Relaxed structures: Pm-3m YPd3(100) on Fm-3m TiN(100)

5 cells of YPd3(100) on 9 of TiN(100), with [02-1] along [011]; the film is strained by −1.7% and −1.7% in the plane and +1.7% along its normal. The learned potential PET-MAD placed the film on the substrate, for up to three pairs of terminations. DFT then relaxed up to 6 Å on each side of the interface, with the rest of the substrate held and the rest of the film rigid, and the same atoms of each slab alone.

The interface (54 N, 45 Pd, 54 Ti and 15 Y atoms), relaxed in r2SCAN+rVV10:
168
Lattice="8.9787 0 0 0 8.9787 0 0 0 38.4" pbc="T T F"
N 0.001 0 7.511
N 2.994 0 7.511
N 5.987 0 7.511
N 0.001 2.993 7.511
N 2.994 2.993 7.511
N 5.987 2.993 7.511
N 0.001 5.985 7.511
N 2.994 5.985 7.511
N 5.987 5.985 7.511
Ti 1.496 1.494 7.694
Ti 4.489 1.494 7.694
Ti 7.482 1.494 7.694
Ti 1.496 4.487 7.694
Ti 4.489 4.487 7.694
Ti 7.482 4.487 7.694
Ti 1.496 7.48 7.694
Ti 4.489 7.48 7.694
Ti 7.482 7.48 7.694
N 1.496 1.495 9.675
N 4.489 1.495 9.675
N 7.482 1.495 9.675
Ti 2.991 2.991 9.695
Ti 5.984 2.991 9.695
Ti 8.976 2.991 9.695
N 1.496 4.488 9.675
N 4.489 4.488 9.675
N 7.482 4.488 9.675
Ti 2.991 5.984 9.695
Ti 5.984 5.984 9.695
Ti 8.976 5.984 9.695
N 1.496 7.481 9.675
N 4.489 7.481 9.675
N 7.482 7.481 9.675
Ti 2.991 8.977 9.695
Ti 5.984 8.977 9.695
Ti 8.976 8.977 9.695
Ti 1.494 1.496 11.775
Ti 4.487 1.496 11.775
Ti 7.48 1.496 11.775
N -0.001 2.992 11.804
N 2.992 2.992 11.804
N 5.985 2.992 11.804
Ti 1.494 4.489 11.775
Ti 4.487 4.489 11.775
Ti 7.48 4.489 11.775
N -0.001 5.984 11.804
N 2.992 5.984 11.804
N 5.985 5.984 11.804
Ti 1.494 7.482 11.775
Ti 4.487 7.482 11.775
Ti 7.48 7.482 11.775
N -0.001 8.977 11.804
N 2.992 8.977 11.804
N 5.985 8.977 11.804
Ti 2.992 -0.001 13.902
Ti 8.974 0.001 13.906
N 1.499 1.498 13.883
N 4.49 1.492 13.884
N 7.482 1.496 13.873
Ti 2.993 2.996 13.906
Ti 5.992 2.996 13.905
Ti 8.974 2.998 13.905
N 1.496 4.49 13.872
N 4.489 4.487 13.873
N 7.482 4.488 13.857
Ti 2.99 5.981 13.906
Ti 5.989 5.979 13.904
Ti 8.972 5.981 13.904
N 1.493 7.485 13.883
N 4.484 7.479 13.883
N 7.48 7.481 13.872
Ti 5.989 8.976 13.906
Ti 7.482 4.489 15.949
Ti 1.513 1.501 15.984
Ti 4.491 1.478 15.985
Ti 7.487 1.474 15.974
N 0.007 2.998 16.036
N 5.993 2.983 16.038
Ti 1.518 4.494 15.974
Ti 4.47 4.481 15.975
N 5.978 5.978 16.036
N 8.972 5.992 16.034
Ti 1.49 7.499 15.983
Ti 4.471 7.478 15.984
Ti 7.473 7.501 15.974
N 0 0.006 16.056
N 3.001 2.99 16.059
N 2.985 5.987 16.056
N 2.99 8.977 16.075
N 5.982 8.97 16.058
N 7.486 4.488 17.99
Ti 8.97 0.065 18.138
N 1.508 1.51 18.096
N 4.502 1.482 18.097
N 7.487 1.506 18.086
Ti 3.065 2.993 18.146
Ti 6.065 2.96 18.094
Ti 0.035 3.063 18.092
N 1.487 4.495 18.082
N 4.503 4.482 18.086
Ti 5.962 5.908 18.096
Ti 2.927 5.989 18.137
Ti 8.909 6.014 18.092
N 1.48 7.494 18.097
N 4.474 7.466 18.098
N 7.475 7.468 18.081
Ti 5.975 8.906 18.144
Ti 2.982 0 18.153
Pd 4.703 1.095 20.282
Pd 1.875 1.772 20.282
Pd 4.022 7.256 20.287
Pd 1.209 7.928 20.287
Pd 7.449 0.035 20.432
Pd 2.923 4.516 20.431
Pd 8.205 2.701 20.496
Pd 5.588 3.754 20.482
Pd 0.268 5.306 20.518
Pd 6.653 6.359 20.506
Y 2.946 0.03 22.39
Pd 0.258 0.898 22.457
Y 6.484 1.827 22.529
Pd 3.804 2.718 22.452
Y 1.149 3.57 22.536
Pd 7.424 4.521 22.495
Y 4.73 5.466 22.533
Pd 2.079 6.32 22.462
Y 8.38 7.224 22.54
Pd 5.634 8.151 22.457
Pd 4.722 0.927 24.543
Pd 2.049 1.81 24.545
Pd 3.838 7.231 24.544
Pd 1.165 8.116 24.546
Pd 7.432 0.034 24.556
Pd 8.323 2.716 24.556
Pd 5.625 3.628 24.556
Pd 2.942 4.52 24.556
Pd 0.257 5.413 24.556
Pd 6.538 6.327 24.556
Y 2.943 0.031 26.606
Pd 0.248 0.931 26.615
Y 6.535 1.827 26.606
Pd 3.84 2.726 26.615
Y 1.147 3.622 26.606
Pd 7.431 4.522 26.615
Y 4.739 5.418 26.606
Pd 2.044 6.318 26.615
Y 8.33 7.214 26.606
Pd 5.635 8.114 26.615
Pd 7.432 0.032 28.708
Pd 4.739 0.929 28.708
Pd 2.045 1.827 28.708
Pd 8.33 2.725 28.708
Pd 5.636 3.623 28.708
Pd 2.943 4.521 28.708
Pd 0.249 5.419 28.708
Pd 6.535 6.316 28.708
Pd 3.841 7.215 28.708
Pd 1.147 8.112 28.708
Pd 0.247 0.929 30.594
Pd 3.839 2.724 30.594
Pd 7.43 4.52 30.594
Pd 2.043 6.316 30.594
Pd 5.635 8.112 30.594
Y 2.943 0.032 30.856
Y 6.534 1.828 30.856
Y 1.147 3.624 30.856
Y 4.739 5.419 30.856
Y 8.33 7.215 30.856

The strained slab of Pm-3m YPd3(100) alone (45 Pd and 15 Y atoms), relaxed in r2SCAN+rVV10:
60
Lattice="8.9787 0 0 0 8.9787 0 0 0 24" pbc="T T F"
Pd 7.437 0.029 6.802
Pd 4.743 0.927 6.802
Pd 2.05 1.825 6.802
Pd 8.335 2.722 6.802
Pd 5.641 3.62 6.802
Pd 2.947 4.518 6.802
Pd 0.254 5.416 6.802
Pd 6.539 6.314 6.802
Pd 3.845 7.212 6.802
Pd 1.152 8.11 6.802
Y 2.947 0.029 8.803
Pd 0.254 0.927 8.832
Y 6.539 1.825 8.803
Pd 3.845 2.723 8.832
Y 1.152 3.62 8.803
Pd 7.437 4.518 8.832
Y 4.743 5.416 8.803
Pd 2.05 6.314 8.832
Y 8.335 7.212 8.803
Pd 5.641 8.11 8.832
Pd 7.437 0.029 10.895
Pd 4.743 0.927 10.895
Pd 2.05 1.824 10.895
Pd 8.335 2.723 10.895
Pd 5.641 3.62 10.895
Pd 2.947 4.518 10.895
Pd 0.254 5.416 10.895
Pd 6.539 6.314 10.895
Pd 3.845 7.212 10.895
Pd 1.152 8.11 10.895
Y 2.948 0.028 12.94
Pd 0.254 0.927 12.949
Y 6.54 1.823 12.94
Pd 3.845 2.723 12.949
Y 1.153 3.619 12.94
Pd 7.436 4.519 12.949
Y 4.744 5.415 12.94
Pd 2.049 6.315 12.949
Y 8.336 7.21 12.94
Pd 5.641 8.11 12.949
Pd 7.437 0.028 15.042
Pd 4.744 0.926 15.042
Pd 2.05 1.824 15.042
Pd 8.336 2.722 15.042
Pd 5.642 3.62 15.042
Pd 2.948 4.517 15.042
Pd 0.254 5.416 15.042
Pd 6.54 6.313 15.042
Pd 3.846 7.211 15.042
Pd 1.153 8.109 15.042
Pd 0.253 0.925 16.928
Pd 3.844 2.721 16.928
Pd 7.436 4.517 16.928
Pd 2.048 6.313 16.928
Pd 5.64 8.108 16.928
Y 2.948 0.029 17.19
Y 6.54 1.825 17.19
Y 1.153 3.62 17.19
Y 4.744 5.416 17.19
Y 8.335 7.212 17.19

The interface (54 N, 45 Pd, 54 Ti and 15 Y atoms), relaxed in r2SCAN+rVV10:
168
Lattice="8.9787 0 0 0 8.9787 0 0 0 38.4" pbc="T T F"
N 0.001 0 7.449
N 2.994 0 7.449
N 5.987 0 7.449
N 0.001 2.993 7.449
N 2.994 2.993 7.449
N 5.987 2.993 7.449
N 0.001 5.985 7.449
N 2.994 5.985 7.449
N 5.987 5.985 7.449
Ti 1.496 1.494 7.632
Ti 4.489 1.494 7.632
Ti 7.482 1.494 7.632
Ti 1.496 4.487 7.632
Ti 4.489 4.487 7.632
Ti 7.482 4.487 7.632
Ti 1.496 7.48 7.632
Ti 4.489 7.48 7.632
Ti 7.482 7.48 7.632
N 1.496 1.495 9.613
N 4.489 1.495 9.613
N 7.482 1.495 9.613
Ti 2.991 2.991 9.633
Ti 5.984 2.991 9.633
Ti 8.976 2.991 9.633
N 1.496 4.488 9.613
N 4.489 4.488 9.613
N 7.482 4.488 9.613
Ti 2.991 5.984 9.633
Ti 5.984 5.984 9.633
Ti 8.976 5.984 9.633
N 1.496 7.481 9.613
N 4.489 7.481 9.613
N 7.482 7.481 9.613
Ti 2.991 8.977 9.633
Ti 5.984 8.977 9.633
Ti 8.976 8.977 9.633
Ti 1.494 1.496 11.713
Ti 4.487 1.496 11.713
Ti 7.48 1.496 11.713
N -0.001 2.992 11.742
N 2.992 2.992 11.742
N 5.985 2.992 11.742
Ti 1.494 4.489 11.713
Ti 4.487 4.489 11.713
Ti 7.48 4.489 11.713
N -0.001 5.984 11.742
N 2.992 5.984 11.742
N 5.985 5.984 11.742
Ti 1.494 7.482 11.713
Ti 4.487 7.482 11.713
Ti 7.48 7.482 11.713
N -0.001 8.977 11.742
N 2.992 8.977 11.742
N 5.985 8.977 11.742
Ti 5.985 0.006 13.846
N 1.495 1.497 13.799
N 4.487 1.497 13.799
N 7.484 1.49 13.816
Ti 2.991 2.992 13.829
Ti 5.989 2.99 13.845
Ti 8.971 2.996 13.845
N 1.495 4.488 13.799
N 4.486 4.489 13.8
N 7.477 4.496 13.817
Ti 2.993 5.991 13.845
Ti 5.977 5.986 13.847
Ti 8.976 5.979 13.846
N 1.488 7.479 13.817
N 4.494 7.485 13.817
N 7.48 7.482 13.82
Ti 0.005 8.977 13.846
Ti 2.988 8.973 13.844
Ti 1.458 1.455 15.879
Ti 4.526 1.46 15.882
Ti 7.503 1.532 15.928
N 2.99 2.992 15.897
Ti 1.456 4.527 15.88
Ti 4.526 4.525 15.882
Ti 7.454 4.455 15.93
Ti 1.53 7.457 15.929
Ti 4.453 7.506 15.929
Ti 7.481 7.48 15.898
N 2.985 0.014 15.97
N 6.007 0.001 15.964
N 0.013 3 15.969
N 5.969 2.986 15.972
N 2.998 5.97 15.971
N 5.982 6.008 15.967
N 8.955 5.984 15.966
N 8.977 8.956 15.964
Ti 2.986 2.989 17.815
Ti 2.977 0.059 18.008
Ti 6.044 0.075 17.969
N 1.502 1.516 18.036
N 4.466 1.505 18.038
Ti 0.057 3.008 18.003
Ti 5.922 2.978 18.012
N 1.516 4.478 18.039
N 4.475 4.465 18.041
Ti 3.006 5.923 18.007
Ti 8.924 5.913 17.973
Ti 5.909 6.044 17.974
Ti 0.072 8.924 17.968
N 7.551 1.478 18.129
N 7.411 4.511 18.132
N 1.476 7.413 18.131
N 7.48 7.483 18.113
N 4.509 7.553 18.13
Pd 7.494 7.496 20.278
Y 8.262 1.306 20.655
Pd 0.402 3.938 20.745
Y 6.753 4.705 20.652
Y 1.31 6.751 20.651
Y 4.708 8.26 20.656
Pd 2.089 0.397 20.755
Pd 5.641 2.081 20.762
Pd 3.945 5.637 20.753
Y 3.031 3.019 20.858
Pd 6.592 0.26 22.665
Pd 1.189 2.124 22.748
Pd 2.126 4.844 22.748
Pd 8.422 5.761 22.661
Pd 5.768 6.587 22.661
Pd 0.267 8.417 22.664
Pd 3.907 1.183 22.753
Pd 7.511 3.012 22.755
Pd 4.85 3.906 22.753
Pd 3.015 7.503 22.755
Pd 2.107 0.318 24.793
Y 8.395 1.208 24.815
Pd 5.714 2.102 24.792
Y 3.018 3.014 24.821
Pd 0.323 3.924 24.793
Y 6.621 4.818 24.815
Pd 3.929 5.709 24.792
Y 1.213 6.614 24.815
Pd 7.508 7.502 24.777
Y 4.822 8.389 24.815
Pd 6.609 0.319 26.853
Pd 3.916 1.218 26.853
Pd 1.222 2.114 26.853
Pd 7.508 3.014 26.853
Pd 4.814 3.91 26.853
Pd 2.121 4.809 26.853
Pd 8.405 5.706 26.853
Pd 5.712 6.605 26.853
Pd 3.018 7.502 26.853
Pd 0.325 8.401 26.853
Pd 2.12 0.321 28.922
Pd 5.712 2.117 28.922
Pd 0.324 3.913 28.922
Pd 3.916 5.708 28.922
Pd 7.507 7.504 28.922
Y 8.406 1.217 28.951
Y 3.019 3.013 28.951
Y 6.61 4.809 28.951
Y 1.223 6.604 28.951
Y 4.814 8.4 28.951
Pd 6.609 0.319 30.94
Pd 3.917 1.218 30.94
Pd 1.221 2.115 30.94
Pd 7.508 3.014 30.94
Pd 4.813 3.911 30.94
Pd 2.121 4.809 30.94
Pd 8.404 5.707 30.94
Pd 5.713 6.605 30.94
Pd 3.017 7.502 30.94
Pd 0.325 8.401 30.94

The strained slab of Pm-3m YPd3(100) alone (45 Pd and 15 Y atoms), relaxed in r2SCAN+rVV10:
60
Lattice="8.9787 0 0 0 8.9787 0 0 0 24" pbc="T T F"
Y 8.406 1.219 6.881
Y 3.018 3.015 6.881
Y 6.61 4.811 6.881
Y 1.223 6.606 6.881
Y 4.814 8.402 6.881
Pd 2.12 0.321 7.056
Pd 5.712 2.117 7.056
Pd 0.325 3.913 7.056
Pd 3.916 5.708 7.056
Pd 7.508 7.504 7.056
Pd 6.61 0.321 8.964
Pd 3.916 1.219 8.964
Pd 1.222 2.117 8.964
Pd 7.508 3.015 8.964
Pd 4.814 3.913 8.964
Pd 2.12 4.811 8.964
Pd 8.405 5.708 8.964
Pd 5.712 6.606 8.964
Pd 3.018 7.504 8.964
Pd 0.325 8.402 8.964
Pd 2.121 0.321 11.038
Pd 5.712 2.117 11.038
Pd 0.325 3.913 11.038
Pd 3.917 5.709 11.038
Pd 7.508 7.504 11.038
Y 8.406 1.219 11.062
Y 3.018 3.015 11.062
Y 6.61 4.811 11.062
Y 1.223 6.606 11.062
Y 4.814 8.402 11.062
Pd 6.61 0.321 13.102
Pd 3.917 1.22 13.102
Pd 1.223 2.117 13.102
Pd 7.508 3.016 13.102
Pd 4.814 3.912 13.102
Pd 2.121 4.811 13.102
Pd 8.406 5.708 13.102
Pd 5.713 6.607 13.102
Pd 3.018 7.504 13.102
Pd 0.325 8.403 13.102
Pd 2.12 0.323 15.171
Y 8.406 1.22 15.2
Pd 5.712 2.119 15.171
Y 3.019 3.015 15.2
Pd 0.325 3.915 15.171
Y 6.611 4.811 15.2
Pd 3.916 5.71 15.171
Y 1.223 6.607 15.2
Pd 7.508 7.506 15.171
Y 4.815 8.402 15.2
Pd 6.609 0.322 17.189
Pd 3.917 1.22 17.189
Pd 1.222 2.117 17.189
Pd 7.509 3.016 17.189
Pd 4.813 3.913 17.189
Pd 2.122 4.812 17.189
Pd 8.405 5.709 17.189
Pd 5.713 6.607 17.189
Pd 3.018 7.505 17.189
Pd 0.326 8.403 17.189
